Relaxed surfaces of N3Hf2Ta4 (P42/mnm)

Miller indices refer to the conventional cell with roughly a = 5.2 Å, c = 9.4 Å. A slab's termination, or an adsorbate's site, needn't be the most stable one. Unless it was free, the lattice is the bulk crystal's, which may come from another functional.

A (101) slab (12 Hf, 18 N and 24 Ta atoms), relaxed in r2SCAN with the first 18 atoms held:
54
Lattice="5.1824 0 0 0 10.7485 0 0 0 27.5221" pbc="T T F"
Ta 1.097 4.899 12.04
Ta 1.495 10.273 12.04
N 0 3.035 12.266
N 2.591 8.41 12.266
Hf 4.101 1.105 12.438
Hf 3.672 6.479 12.438
Ta 1.495 2.287 13.56
Ta 1.097 7.661 13.56
N 2.591 0.377 13.761
N 0 5.751 13.761
Ta 4.086 3.841 13.962
Ta 3.688 9.216 13.962
Hf 1.51 5.023 15.084
Hf 1.081 10.397 15.084
N 2.591 3.093 15.256
N 0 8.467 15.256
Ta 3.688 1.229 15.482
Ta 4.086 6.603 15.482
N 2.557 0.416 7.704
Hf 4.141 4.033 7.692
N 0.034 5.79 7.704
Hf 3.632 9.407 7.692
Ta 1.279 1.951 7.891
Ta 1.312 7.325 7.891
N 2.678 3.041 9.029
N 5.096 8.416 9.029
Ta 1.362 4.769 9.128
Ta 1.229 10.143 9.128
Ta 3.928 1.221 9.172
Ta 3.846 6.595 9.172
N 5.164 0.263 10.673
Hf 1.323 2.139 10.675
N 2.61 5.637 10.673
Hf 1.268 7.513 10.675
Ta 3.855 3.856 10.759
Ta 3.918 9.23 10.759
N 0.018 0.491 16.849
Ta 1.264 2.272 16.763
Hf 3.914 3.989 16.847
N 2.573 5.865 16.849
Ta 1.327 7.646 16.763
Hf 3.859 9.363 16.847
Ta 1.337 4.907 18.35
Ta 1.255 10.281 18.35
Ta 3.954 1.359 18.394
Ta 3.82 6.734 18.394
N 0.087 3.087 18.493
N 2.504 8.461 18.493
Ta 3.87 4.177 19.631
Ta 3.903 9.551 19.631
N 2.625 0.338 19.818
Hf 1.55 2.095 19.83
N 5.148 5.712 19.818
Hf 1.041 7.469 19.83

A (113) slab (20 Hf, 30 N and 40 Ta atoms), relaxed in r2SCAN with the first 27 atoms held:
90
Lattice="7.329 0 0 3.6645 14.4752 0 0 0 26.8899" pbc="T T F"
Ta 7.329 0.432 11.254
Ta 3.664 5.266 11.264
Hf 7.329 10.07 11.273
N 7.329 13.709 12.238
N 7.329 4.109 12.297
N 3.664 8.909 12.268
Ta 3.664 2.911 13.282
Hf 7.329 7.748 13.262
Ta 3.664 12.552 13.272
N 3.664 5.08 13.43
Hf 2.136 0.28 13.46
Hf 5.193 0.28 13.46
N 7.329 0.28 13.46
Ta 1.551 5.1 13.455
Ta 5.778 5.1 13.455
Ta 5.215 9.934 13.465
Ta 9.443 9.934 13.465
N 7.329 9.955 13.489
Ta 7.329 2.483 13.648
Ta 7.329 12.124 13.638
Hf 3.664 7.287 13.657
N 3.664 10.926 14.622
N 3.664 1.326 14.681
N 7.329 6.126 14.652
Hf 3.664 4.965 15.646
Ta 7.329 0.127 15.666
Ta 7.329 9.769 15.655
N 7.329 0.154 7.65
N 7.329 9.63 7.759
N 3.664 1.059 8.469
N 7.329 5.789 8.492
N 3.664 10.591 8.493
Ta 1.464 1.073 8.648
Ta 5.865 1.073 8.648
Hf 7.329 13.367 8.593
Ta 7.329 3.633 8.674
Hf 2.132 5.777 8.729
Hf 5.197 5.777 8.729
Ta 3.664 8.488 8.744
Ta 5.832 10.56 8.741
Ta 8.826 10.56 8.741
Hf 3.664 12.819 8.713
Ta 7.329 7.963 8.851
Ta 3.664 3.144 8.998
N 7.329 1.971 9.912
N 3.664 6.823 9.933
N 7.329 11.653 9.864
Ta 3.664 0.831 10.842
Ta 7.329 5.698 10.903
Hf 3.664 10.555 10.883
Ta 2.108 7.912 11.043
Ta 5.221 7.912 11.043
N 7.329 7.852 10.999
N 3.664 12.743 10.995
Ta 5.777 12.765 11.021
Ta 8.881 12.765 11.021
Hf 1.526 3.053 11.112
N 3.664 3.069 11.088
Hf 5.803 3.053 11.112
Hf 5.19 11.945 15.827
Hf 9.468 11.945 15.827
N 7.329 11.955 15.842
Ta 2.114 2.245 15.949
Ta 5.215 2.245 15.949
N 7.329 2.274 15.921
Ta 5.777 7.117 15.879
Ta 8.881 7.117 15.879
N 3.664 7.174 15.918
Hf 7.329 4.466 16.027
Ta 3.664 9.315 16.013
Ta 7.329 14.153 16.023
N 7.329 8.221 16.993
N 3.664 13.034 17.032
N 3.664 3.377 17.079
Ta 7.329 11.928 17.946
Ta 5.275 14.068 17.985
Ta 9.383 14.068 17.985
Ta 3.664 7.093 18.072
Hf 7.329 2.204 18.209
Ta 2.161 4.491 18.179
Ta 5.168 4.491 18.179
Ta 7.329 6.553 18.175
Hf 5.792 9.29 18.174
Hf 8.866 9.29 18.174
Ta 3.664 11.419 18.272
N 7.329 4.443 18.432
N 3.664 9.289 18.442
Hf 3.664 1.742 18.47
N 7.329 14.031 18.461
N 3.664 5.429 19.157

A (210) slab (20 Hf, 30 N and 40 Ta atoms), relaxed in r2SCAN with the first 30 atoms held:
90
Lattice="9.4167 0 0 0 11.5882 0 0 0 25.9198" pbc="T T F"
N 0 9.271 10.976
N 3.1 9.271 10.976
N 6.317 9.271 10.976
Hf 0 5.311 11.268
Ta 3.132 5.304 11.289
Ta 6.285 5.304 11.289
Ta 1.576 10.742 11.467
Hf 4.708 10.721 11.46
Ta 7.84 10.742 11.467
N 1.608 1.159 12.135
N 4.708 1.159 12.135
N 7.808 1.159 12.135
Ta 1.576 3.164 12.804
Hf 4.708 3.185 12.811
Ta 7.84 3.164 12.804
Hf 0 8.595 13.003
Ta 3.132 8.602 12.982
Ta 6.285 8.602 12.982
N 0 4.635 13.294
N 3.1 4.635 13.294
N 6.317 4.635 13.294
Hf 0 0.675 13.586
Ta 3.132 0.668 13.607
Ta 6.285 0.668 13.607
Ta 1.576 6.107 13.785
Hf 4.708 6.086 13.778
Ta 7.84 6.107 13.785
N 1.608 8.112 14.453
N 4.708 8.112 14.453
N 7.808 8.112 14.453
N 1.675 10.505 7.857
N 7.741 10.505 7.857
N 4.708 10.32 8.153
Hf 4.708 0.776 8.407
N 3.096 2.255 8.428
N 6.32 2.255 8.428
Hf 0 6.343 8.41
Ta 1.551 0.781 8.497
Ta 7.866 0.781 8.497
N 0 2.283 8.469
Ta 3.175 6.427 8.556
Ta 6.242 6.427 8.556
Ta 3.064 9.486 8.821
Ta 6.353 9.486 8.821
Hf 0 9.697 8.84
Hf 4.708 3.735 8.942
Ta 1.576 3.712 9.074
Ta 7.84 3.712 9.074
N 1.599 5.751 9.742
N 7.818 5.751 9.742
N 4.708 5.718 9.821
Hf 0 1.722 10.727
Ta 3.146 1.762 10.692
Ta 6.271 1.762 10.692
Ta 1.563 7.699 10.673
Hf 4.708 7.722 10.709
Ta 7.854 7.699 10.673
Ta 1.554 10.106 15.334
Ta 7.862 10.106 15.334
Hf 4.708 10.151 15.279
Hf 0 4.217 15.42
Ta 3.123 4.276 15.428
Ta 6.293 4.276 15.428
N 0 0.108 15.72
N 3.068 0.117 15.68
N 6.349 0.117 15.68
Ta 1.565 1.744 15.934
Hf 4.708 1.711 15.884
Ta 7.851 1.744 15.934
Hf 0 7.51 15.851
Ta 3.149 7.5 15.895
Ta 6.267 7.5 15.895
N 1.594 3.743 16.928
N 7.822 3.743 16.928
N 4.708 3.755 16.863
Ta 1.584 5.781 17.69
Ta 7.833 5.781 17.69
Ta 3.219 11.542 17.728
Ta 6.197 11.542 17.728
Hf 4.708 5.75 17.846
Hf 0 11.41 17.818
Ta 1.568 8.81 17.923
Ta 7.849 8.81 17.923
Ta 3.169 2.997 18.078
Ta 6.248 2.997 18.078
N 0 7.291 18.123
Hf 0 3.094 18.241
N 3.106 7.31 18.156
N 6.31 7.31 18.156
Hf 4.708 8.849 18.165

A (110) slab (24 Hf, 36 N and 48 Ta atoms), relaxed in r2SCAN with the first 42 atoms held:
108
Lattice="9.4167 0 0 0 14.658 0 0 0 26.0157" pbc="T T F"
Hf 0 3.664 11.164
Ta 3.132 3.664 11.187
Ta 6.285 3.664 11.187
Hf 0 10.993 11.164
Ta 3.132 10.993 11.187
Ta 6.285 10.993 11.187
Ta 3.132 0 11.749
Ta 6.285 0 11.749
Ta 3.132 7.329 11.749
Ta 6.285 7.329 11.749
Hf 0 0 11.772
Hf 0 7.329 11.772
N 1.608 0 13.3
N 4.708 0 13.3
N 7.808 0 13.3
Ta 1.576 2.114 13.3
Hf 4.708 2.136 13.3
Ta 7.84 2.114 13.3
N 0 3.664 13.3
N 3.1 3.664 13.3
N 6.317 3.664 13.3
Ta 1.576 5.215 13.3
Hf 4.708 5.193 13.3
Ta 7.84 5.215 13.3
N 1.608 7.329 13.3
N 4.708 7.329 13.3
N 7.808 7.329 13.3
Ta 1.576 9.443 13.3
Ta 7.84 9.443 13.3
Hf 4.708 9.465 13.3
N 0 10.993 13.3
N 3.1 10.993 13.3
N 6.317 10.993 13.3
Ta 1.576 12.544 13.3
Hf 4.708 12.522 13.3
Ta 7.84 12.544 13.3
Hf 0 0 14.829
Hf 0 7.329 14.829
Ta 3.132 0 14.851
Ta 6.285 0 14.851
Ta 3.132 7.329 14.851
Ta 6.285 7.329 14.851
Hf 0 0.121 7.596
Ta 2.963 13.872 7.679
Ta 6.454 13.872 7.679
Hf 0 3.638 8.112
Hf 0 11.163 8.077
Ta 3.158 11.166 8.226
Ta 6.259 11.166 8.226
Ta 3.141 3.634 8.303
Ta 6.275 3.634 8.303
N 3.08 7.356 9.448
N 6.337 7.356 9.448
N 0 7.339 9.459
Hf 4.708 1.488 9.605
N 1.581 3.686 9.616
N 7.836 3.686 9.616
Hf 4.708 5.86 9.589
Hf 4.708 8.833 9.597
N 1.592 10.977 9.58
N 4.708 11.004 9.637
N 7.825 10.977 9.58
N 0 14.645 9.631
N 3.093 14.644 9.595
N 6.323 14.644 9.595
Ta 1.605 1.547 9.693
Ta 7.811 1.547 9.693
N 4.708 3.659 9.676
Ta 1.582 5.855 9.673
Ta 7.835 5.855 9.673
Ta 1.558 8.838 9.665
Ta 7.859 8.838 9.665
Ta 1.534 13.086 9.77
Hf 4.708 13.14 9.81
Ta 7.883 13.086 9.77
Hf 0 3.668 15.427
Ta 3.135 3.666 15.417
Ta 6.282 3.666 15.417
Hf 0 10.99 15.439
Ta 3.114 10.992 15.42
Ta 6.303 10.992 15.42
Ta 1.576 1.611 16.726
Ta 7.841 1.611 16.726
Ta 1.574 5.724 16.73
Ta 7.842 5.724 16.73
Hf 4.708 1.6 16.87
N 4.708 3.669 16.879
Hf 4.708 5.734 16.874
Ta 1.573 8.751 16.929
Ta 7.843 8.751 16.929
N 4.708 10.997 16.886
Ta 1.573 13.241 16.939
Ta 7.844 13.241 16.939
N 1.599 3.67 16.955
N 7.817 3.67 16.955
Hf 4.708 8.746 17.002
N 1.579 10.995 16.96
N 7.838 10.995 16.96
Hf 4.708 13.247 17.007
N 0 0.119 17.136
N 0 7.211 17.133
N 3.075 0.128 17.153
N 6.341 0.128 17.153
N 3.076 7.203 17.155
N 6.34 7.203 17.155
Ta 3.161 10.998 18.256
Ta 6.256 10.998 18.256
Hf 0 10.998 18.418

A (100) slab (16 Hf, 24 N and 32 Ta atoms), relaxed in r2SCAN with the first 30 atoms held:
72
Lattice="10.3648 0 0 5.1824 9.4167 0 0 0 25.3648" pbc="T T F"
Hf 1.51 0 11.172
Hf 6.693 0 11.172
Ta 6.677 3.132 11.188
Ta 11.859 3.132 11.188
Ta 6.677 6.285 11.188
Ta 11.859 6.285 11.188
Ta 4.086 1.576 11.586
Ta 9.268 1.576 11.586
Hf 4.101 4.708 11.601
Hf 9.284 4.708 11.601
Ta 9.268 7.84 11.586
Ta 14.45 7.84 11.586
N 0 0 12.682
N 5.182 0 12.682
N 5.182 3.1 12.682
N 10.365 3.1 12.682
N 5.182 6.317 12.682
N 10.365 6.317 12.682
Ta 1.097 1.576 13.779
Ta 6.279 1.576 13.779
Hf 6.263 4.708 13.763
Hf 11.446 4.708 13.763
Ta 6.279 7.84 13.779
Ta 11.461 7.84 13.779
Hf 3.672 0 14.193
Hf 8.855 0 14.193
Ta 3.688 3.132 14.177
Ta 8.87 3.132 14.177
Ta 3.688 6.285 14.177
Ta 8.87 6.285 14.177
N 5.3 0 7.72
N 10.331 3.045 7.767
N 5.149 6.371 7.767
Hf 6.11 4.694 8.466
Hf 11.293 4.722 8.466
Ta 6.069 1.539 8.666
Ta 11.19 1.614 8.745
Ta 6.008 7.802 8.745
Ta 11.252 7.878 8.666
Hf 3.487 0 8.823
Ta 8.701 3.169 8.97
Ta 3.519 6.248 8.97
Hf 8.799 0 9.069
Ta 3.752 3.114 9.273
Ta 8.934 6.303 9.273
N 2.561 1.584 10.083
N 7.728 1.621 10.073
N 7.658 4.705 10.071
N 12.84 4.712 10.071
N 7.744 7.833 10.083
N 12.91 7.796 10.073
N 2.621 1.584 15.282
N 7.819 1.621 15.292
N 2.707 4.712 15.294
N 7.889 4.705 15.294
N 7.803 7.833 15.282
N 13.002 7.796 15.292
Ta 11.795 3.114 16.091
Ta 6.613 6.303 16.091
Hf 6.748 0 16.296
Ta 6.846 3.169 16.395
Ta 12.028 6.248 16.395
Hf 1.695 0 16.542
Ta 4.357 1.614 16.62
Ta 9.539 7.802 16.62
Ta 9.478 1.539 16.699
Ta 14.66 7.878 16.699
Hf 4.254 4.722 16.899
Hf 9.437 4.694 16.899
N 10.247 0 17.645
N 5.216 3.045 17.598
N 10.398 6.371 17.598

A (001) slab (16 Hf, 24 N and 32 Ta atoms), relaxed in r2SCAN with the first 42 atoms held:
72
Lattice="5.1824 0 0 0 10.3648 0 0 0 33.8333" pbc="T T F"
Hf 1.081 1.081 12.208
N 2.591 2.591 12.208
Hf 4.101 4.101 12.208
Hf 1.081 6.263 12.208
N 2.591 7.774 12.208
Hf 4.101 9.284 12.208
N 0 0 13.817
Ta 3.688 1.495 13.785
Ta 1.495 3.688 13.785
N 0 5.182 13.817
Ta 3.688 6.677 13.785
Ta 1.495 8.87 13.785
Ta 1.097 1.097 15.34
N 2.591 2.591 15.308
Ta 4.086 4.086 15.34
Ta 1.097 6.279 15.34
N 2.591 7.774 15.308
Ta 4.086 9.268 15.34
N 0 0 16.917
Hf 3.672 1.51 16.917
Hf 1.51 3.672 16.917
N 0 5.182 16.917
Hf 3.672 6.693 16.917
Hf 1.51 8.855 16.917
Ta 1.097 1.097 18.493
N 2.591 2.591 18.525
Ta 4.086 4.086 18.493
Ta 1.097 6.279 18.493
N 2.591 7.774 18.525
Ta 4.086 9.268 18.493
N 0 0 20.017
Ta 3.688 1.495 20.049
Ta 1.495 3.688 20.049
N 0 5.182 20.017
Ta 3.688 6.677 20.049
Ta 1.495 8.87 20.049
Hf 1.081 1.081 21.625
N 2.591 2.591 21.625
Hf 4.101 4.101 21.625
Hf 1.081 6.263 21.625
N 2.591 7.774 21.625
Hf 4.101 9.284 21.625
Hf 1.612 3.963 7.594
N 0 5.182 7.572
Hf 3.57 6.402 7.594
N 2.646 2.654 8.985
N 2.537 7.711 8.985
Ta 4.249 3.937 9.117
Ta 0.934 6.428 9.117
Ta 1.008 1.449 9.263
Ta 4.174 8.915 9.263
N 0 0 10.48
Ta 3.561 1.407 10.57
N 0 5.182 10.611
Ta 1.622 8.957 10.57
Ta 1.565 3.764 10.654
Ta 3.617 6.6 10.654
N 0 0 23.223
Ta 3.617 1.418 23.179
Ta 1.565 8.947 23.179
Ta 1.622 3.775 23.264
Ta 3.561 6.59 23.264
N 0 5.182 23.353
Ta 4.174 3.733 24.57
Ta 1.008 6.632 24.57
Ta 0.934 1.245 24.717
Ta 4.249 9.119 24.717
N 2.537 2.529 24.848
N 2.646 7.836 24.848
Hf 3.57 1.22 26.239
Hf 1.612 9.145 26.239
N 0 0 26.261

A (103) slab (16 Hf, 24 N and 32 Ta atoms), relaxed in r2SCAN with the first 36 atoms held:
72
Lattice="5.1824 0 0 0 18.1766 0 0 0 24.6193" pbc="T T F"
Ta 3.688 0.101 10.199
Ta 4.086 3.124 10.187
Hf 3.672 6.17 10.185
Ta 4.086 9.19 10.199
Ta 3.688 12.212 10.187
Hf 4.101 15.259 10.185
N 2.591 1.829 10.934
N 0 10.917 10.934
N 0 4.878 10.967
N 2.591 7.928 11.001
N 2.591 13.967 10.967
N 0 17.016 11.001
Ta 1.097 0.567 11.736
Hf 1.51 3.587 11.75
Ta 1.097 6.633 11.747
Ta 1.495 9.655 11.736
Hf 1.081 12.675 11.75
Ta 1.495 15.721 11.747
Hf 3.672 1.738 12.87
Ta 4.086 4.757 12.884
Ta 3.688 7.779 12.872
Hf 4.101 10.826 12.87
Ta 3.688 13.845 12.884
Ta 4.086 16.868 12.872
N 0 6.484 13.619
N 2.591 15.573 13.619
N 0 0.446 13.652
N 2.591 3.495 13.685
N 2.591 9.534 13.652
N 0 12.584 13.685
Ta 1.097 2.2 14.432
Ta 1.495 5.223 14.42
Hf 1.081 8.242 14.434
Ta 1.495 11.289 14.432
Ta 1.097 14.311 14.42
Hf 1.51 17.331 14.434
Hf 4.23 1.336 7.62
Hf 3.543 10.424 7.62
Ta 4.156 7.389 7.785
Ta 3.617 16.477 7.785
Ta 3.581 4.316 7.858
Ta 4.193 13.404 7.858
N 2.542 6.184 8.144
N 0.049 15.272 8.144
N 2.587 0.175 8.168
N 0.078 3.196 8.183
N 0.004 9.264 8.168
N 2.513 12.284 8.183
Ta 1.677 2.083 8.956
Ta 0.965 5.066 8.964
Hf 1.583 8.08 8.974
Ta 0.914 11.172 8.956
Ta 1.626 14.154 8.964
Hf 1.008 17.168 8.974
Hf 4.175 6.333 15.645
Hf 3.599 15.421 15.645
Ta 4.217 0.258 15.656
Ta 3.505 3.241 15.663
Ta 3.557 9.347 15.656
Ta 4.268 12.329 15.663
N 5.104 2.128 16.437
N 2.669 11.217 16.437
N 2.595 5.149 16.451
N 5.133 8.229 16.476
N 5.178 14.237 16.451
N 2.64 17.317 16.476
Ta 1.602 1.008 16.761
Ta 1.565 7.024 16.834
Ta 0.99 10.097 16.761
Ta 1.026 16.112 16.834
Hf 0.952 3.989 16.999
Hf 1.639 13.077 16.999

A (102) slab (24 Hf, 36 N and 48 Ta atoms), relaxed in r2SCAN with the first 42 atoms held:
108
Lattice="10.3648 0 0 0 14.0036 0 0 0 25.4546" pbc="T T F"
Ta 1.097 2.248 10.823
Ta 6.279 2.248 10.823
N 2.591 11.416 10.985
N 7.774 11.416 10.985
Ta 4.086 6.58 11.147
Ta 9.268 6.58 11.147
Ta 1.495 13.288 11.414
Ta 6.677 13.288 11.414
N 0 8.417 11.537
N 5.182 8.417 11.537
Hf 3.672 3.614 11.712
Hf 8.855 3.614 11.712
Hf 1.081 10.298 12
Hf 6.263 10.298 12
N 2.591 5.496 12.175
N 7.774 5.496 12.175
Ta 4.086 0.625 12.298
Ta 9.268 0.625 12.298
Ta 1.495 7.332 12.566
Ta 6.677 7.332 12.566
N 0 2.496 12.727
N 5.182 2.496 12.727
Ta 3.688 11.664 12.889
Ta 8.87 11.664 12.889
Ta 1.097 4.368 13.157
Ta 6.279 4.368 13.157
N 2.591 13.501 13.279
N 7.774 13.501 13.279
Hf 4.101 8.698 13.454
Hf 9.284 8.698 13.454
Hf 1.51 1.379 13.743
Hf 6.693 1.379 13.743
N 0 10.58 13.918
N 5.182 10.58 13.918
Ta 3.688 5.709 14.04
Ta 8.87 5.709 14.04
Ta 1.097 12.416 14.308
Ta 6.279 12.416 14.308
N 2.591 7.58 14.47
N 7.774 7.58 14.47
Ta 4.086 2.745 14.631
Ta 9.268 2.745 14.631
N 2.425 1.329 7.705
Ta 9.412 10.241 8.094
Ta 4.227 10.282 8.091
N 0.161 11.961 8.089
N 5.357 12.02 8.121
Ta 1.307 2.889 8.172
Ta 6.32 2.901 8.203
Hf 8.675 7.342 8.326
Hf 3.501 7.355 8.322
Hf 1.129 13.923 8.47
N 2.491 9.207 8.564
N 7.659 9.207 8.561
Hf 6.43 13.994 8.557
Ta 4.253 4.513 9.025
Ta 9.381 4.525 8.984
N 5.172 6.393 9.145
N 10.347 6.388 9.147
Ta 3.813 1.611 9.201
Ta 1.633 11.062 9.168
Ta 6.797 11.071 9.176
Ta 8.985 1.615 9.414
Ta 0.86 8.307 9.558
Ta 6.038 8.31 9.557
N 2.595 3.355 9.709
N 7.764 3.365 9.666
Hf 4.105 12.536 9.897
Hf 9.274 12.518 9.868
Hf 1.579 5.317 10.106
Hf 6.772 5.311 10.121
N 0.026 0.375 10.367
N 5.168 0.396 10.352
Ta 3.618 9.514 10.62
Ta 8.794 9.507 10.625
Ta 1.571 9.489 14.83
Ta 6.747 9.482 14.834
N 5.196 4.597 15.102
N 10.339 4.618 15.088
Hf 3.593 13.685 15.334
Hf 8.785 13.679 15.349
Hf 1.091 6.479 15.587
Hf 6.26 6.46 15.558
N 7.769 1.638 15.745
N 2.6 1.628 15.788
Ta 4.326 10.687 15.898
Ta 9.505 10.69 15.896
Ta 1.38 3.378 16.041
Ta 6.552 3.382 16.254
Ta 3.568 7.926 16.278
Ta 8.732 7.934 16.286
N 0.018 12.608 16.307
N 5.193 12.603 16.31
Ta 6.112 0.48 16.429
Ta 0.983 0.468 16.47
Hf 3.934 5.003 16.897
N 2.706 9.789 16.894
N 7.873 9.79 16.891
Hf 9.236 5.074 16.984
Hf 6.863 11.641 17.132
Hf 1.69 11.655 17.128
Ta 4.045 2.092 17.251
Ta 9.057 2.104 17.283
N 5.007 6.976 17.333
N 10.204 7.036 17.365
Ta 6.138 8.714 17.364
Ta 0.953 8.756 17.36
N 7.94 3.664 17.749

A (211) slab (20 Hf, 30 N and 40 Ta atoms), relaxed in r2SCAN with the first 32 atoms held:
90
Lattice="10.7485 0 0 4.9974 10.4552 0 0 0 26.1059" pbc="T T F"
Hf 11.477 5.538 11.085
Ta 2.023 0.861 11.248
N 8.09 2.555 11.543
Hf 6.102 5.751 11.458
N 5.214 7.783 11.543
Ta 15.157 9.799 11.655
Ta 3.465 4.222 11.854
Ta 9.783 9.996 12.001
Ta 8.839 4.42 12.2
N 10.908 1.208 12.312
N 8.033 6.436 12.312
Hf 7.145 8.467 12.397
Ta 6.226 2.902 12.608
Hf 12.519 8.68 12.77
Ta 11.601 3.099 12.953
N 10.749 5.138 13.053
N 7.873 10.365 13.053
Ta 9.896 7.176 13.152
Hf 8.978 1.595 13.336
Ta 4.522 7.373 13.498
Hf 3.604 1.808 13.709
N 2.716 3.839 13.794
N 10.589 9.067 13.794
Ta 12.658 5.856 13.906
Ta 0.966 0.279 14.105
Ta 7.284 6.053 14.251
Ta 6.34 0.476 14.45
N 5.534 2.492 14.563
Hf 4.646 4.524 14.648
N 13.407 7.72 14.563
Ta 8.725 9.414 14.858
Hf 10.02 4.737 15.02
N 8.22 3.672 7.743
Hf 7.306 5.559 7.731
Ta 9.741 7.448 7.76
Ta 11.251 9.976 8.06
Ta 8.658 1.745 8.192
N 5.216 9.186 8.191
Hf 12.56 6.151 8.285
N 10.76 2.462 8.379
N 7.816 7.59 8.423
Ta 10.016 4.434 8.491
Ta 0.714 0.53 8.712
Hf 13.884 9.155 8.668
N 2.682 1.179 9.097
Ta 4.606 5.011 9.163
N 10.613 6.391 9.257
Hf 8.483 9.57 9.306
Ta 1.898 3.202 9.361
Ta 5.909 7.786 9.423
Ta 7.351 3.62 9.793
N 10.488 10.345 9.939
Hf 4.594 1.926 10.023
N 2.648 5.123 9.979
Ta 11.307 8.276 10.104
Ta 8.714 6.604 10.323
Hf 10.079 2.289 10.584
Ta 7.44 0.684 10.71
N 5.373 3.814 10.737
N 13.295 9.085 10.74
Ta 14.047 6.999 10.837
Ta 7.45 3.277 15.268
N 8.202 1.19 15.366
N 5.376 6.461 15.369
Ta 14.057 9.591 15.396
Hf 11.418 7.986 15.522
Ta 2.035 3.671 15.783
Ta 10.19 1.999 16.002
N 8.1 5.152 16.127
Hf 6.154 8.349 16.083
N 5.258 10.386 16.167
Ta 3.397 6.655 16.313
Ta 4.839 2.489 16.683
Ta 8.851 7.073 16.745
Hf 2.265 0.705 16.8
N 10.884 3.884 16.849
Ta 6.143 5.264 16.943
N 8.067 9.096 17.009
Hf 7.613 1.12 17.438
Ta 10.035 9.745 17.394
Ta 11.481 5.841 17.615
N 2.933 2.685 17.683
N 10.737 7.813 17.727
Hf 8.937 4.124 17.821
N 5.533 1.089 17.914
Ta 12.839 8.53 17.914
Ta 10.246 0.299 18.046
Ta 11.756 2.827 18.346
Hf 3.443 4.716 18.375
N 13.277 6.603 18.363

A (112) slab (16 Hf, 24 N and 32 Ta atoms), relaxed in r2SCAN with the first 28 atoms held:
72
Lattice="7.329 0 0 0 11.9326 0 0 0 26.5871" pbc="T T F"
N 0 3.911 11.328
Ta 2.114 3.937 11.347
Ta 5.215 3.937 11.347
N 0 9.877 11.328
Ta 0 1.756 11.616
Ta 3.664 1.411 12.06
N 3.664 5.18 12.316
Hf 1.529 11.147 12.316
N 3.664 11.147 12.316
Hf 5.8 11.147 12.316
Ta 3.664 8.95 12.571
Ta 0 8.605 13.015
N 0 0.483 13.303
N 0 6.45 13.303
Ta 2.114 6.424 13.284
Ta 5.215 6.424 13.284
Hf 0 4.242 13.522
Hf 3.664 3.869 14.001
Ta 1.551 1.686 14.239
N 3.664 1.66 14.219
Ta 5.778 1.686 14.239
N 3.664 7.627 14.219
Ta 3.664 11.438 14.508
Ta 0 11.093 14.952
N 0 2.93 15.207
N 0 8.896 15.207
Hf 2.136 8.896 15.207
Hf 5.193 8.896 15.207
N 0.115 5.054 7.76
Hf 7.263 8.847 7.797
Ta 2.085 10.687 8.073
Hf 3.671 8.279 8.173
N 3.78 6.135 8.295
Ta 5.956 6.272 8.413
N 3.403 0.199 8.473
Ta 1.602 6.014 8.67
Ta 4.017 4.151 8.979
Ta 7.154 3.645 9.177
Hf 5.067 1.374 9.312
N 7.201 1.455 9.318
N 0.132 7.446 9.392
Hf 2.025 1.457 9.489
Ta 7.232 11.198 9.666
Ta 3.802 10.822 10.164
Ta 1.616 8.717 10.339
N 3.625 2.684 10.375
N 3.742 8.675 10.373
Ta 5.844 8.653 10.391
Hf 3.768 6.498 10.656
Hf 7.314 6.135 11.132
Ta 0.084 6.715 15.42
Ta 3.5 6.349 15.915
Ta 5.752 4.253 16.048
Ta 1.452 4.159 16.221
N 3.594 4.194 16.204
N 3.696 10.179 16.203
Hf 3.595 1.998 16.428
Hf 7.291 1.644 17.043
Ta 5.263 11.437 17.019
N 7.237 5.487 17.069
Ta 2.212 11.374 17.116
Ta 0.109 9.256 17.284
N 0.097 11.363 17.301
Ta 3.398 8.732 17.664
Hf 5.712 6.828 17.956
N 3.647 0.494 18.098
Ta 3.95 4.55 18.206
Hf 1.446 6.578 18.159
N 3.573 6.716 18.309
Ta 6.945 4.135 18.595
Ta 4.902 1.842 18.948
N 6.787 2.23 19.064

A (111) slab (16 Hf, 24 N and 32 Ta atoms), relaxed in r2SCAN with the first 33 atoms held:
72
Lattice="7.329 0 0 3.6645 10.1046 0 0 0 29.2791" pbc="T T F"
Ta 5.215 8.916 11.796
N 7.329 8.946 11.808
Ta 9.443 8.916 11.796
Ta 3.664 3.761 12.058
N 7.329 0.231 12.349
Hf 7.329 6.892 12.649
Hf 1.529 1.73 12.932
N 3.664 1.73 12.932
Hf 5.8 1.73 12.932
Hf 3.664 6.672 13.215
N 7.329 3.229 13.515
Ta 7.329 9.803 13.806
N 3.664 4.619 14.056
Ta 5.778 4.649 14.068
Ta 8.88 4.649 14.068
Ta 3.664 9.599 14.33
N 7.329 6.118 14.64
Ta 3.664 2.636 14.949
N 3.664 7.617 15.223
Ta 5.778 7.587 15.211
Ta 8.88 7.587 15.211
Ta 7.329 2.432 15.473
N 7.329 9.007 15.764
Hf 3.664 5.563 16.064
Hf 2.136 0.401 16.347
Hf 5.193 0.401 16.347
N 7.329 0.401 16.347
Hf 7.329 5.343 16.63
N 3.664 1.9 16.93
Ta 3.664 8.474 17.221
Ta 2.114 3.32 17.483
Ta 5.215 3.32 17.483
N 7.329 3.29 17.471
Ta 7.329 2.113 7.807
N 7.329 9.21 7.88
N 7.329 0.12 8.297
Ta 2.193 0.233 8.604
Ta 5.136 0.233 8.604
Ta 7.329 4.954 8.84
N 3.664 1.662 8.908
Hf 3.664 8.306 9.271
Hf 2.175 3.108 9.536
Hf 5.154 3.108 9.536
N 7.329 3.048 9.653
Hf 7.329 8.004 9.663
N 3.664 4.602 9.986
Ta 7.329 1.06 10.43
N 7.329 5.97 10.618
Ta 2.154 5.924 10.673
Ta 5.175 5.924 10.673
Ta 3.664 0.83 10.974
N 3.664 7.454 11.184
Ta 7.329 3.99 11.564
Ta 7.329 8.242 17.72
N 3.664 4.778 18.112
Ta 7.329 1.305 18.307
Ta 5.177 6.312 18.596
Ta 9.481 6.312 18.596
N 7.329 6.261 18.677
Ta 3.664 1.07 18.836
N 3.664 7.633 19.285
Hf 7.329 4.199 19.564
N 7.329 9.187 19.632
Hf 5.149 9.126 19.767
Hf 9.509 9.126 19.767
Hf 3.664 3.975 20.074
N 7.329 0.495 20.405
Ta 7.329 7.267 20.449
Ta 1.568 1.868 20.527
Ta 5.761 1.868 20.527
N 3.664 2.033 21.043
Ta 3.664 0.011 21.479
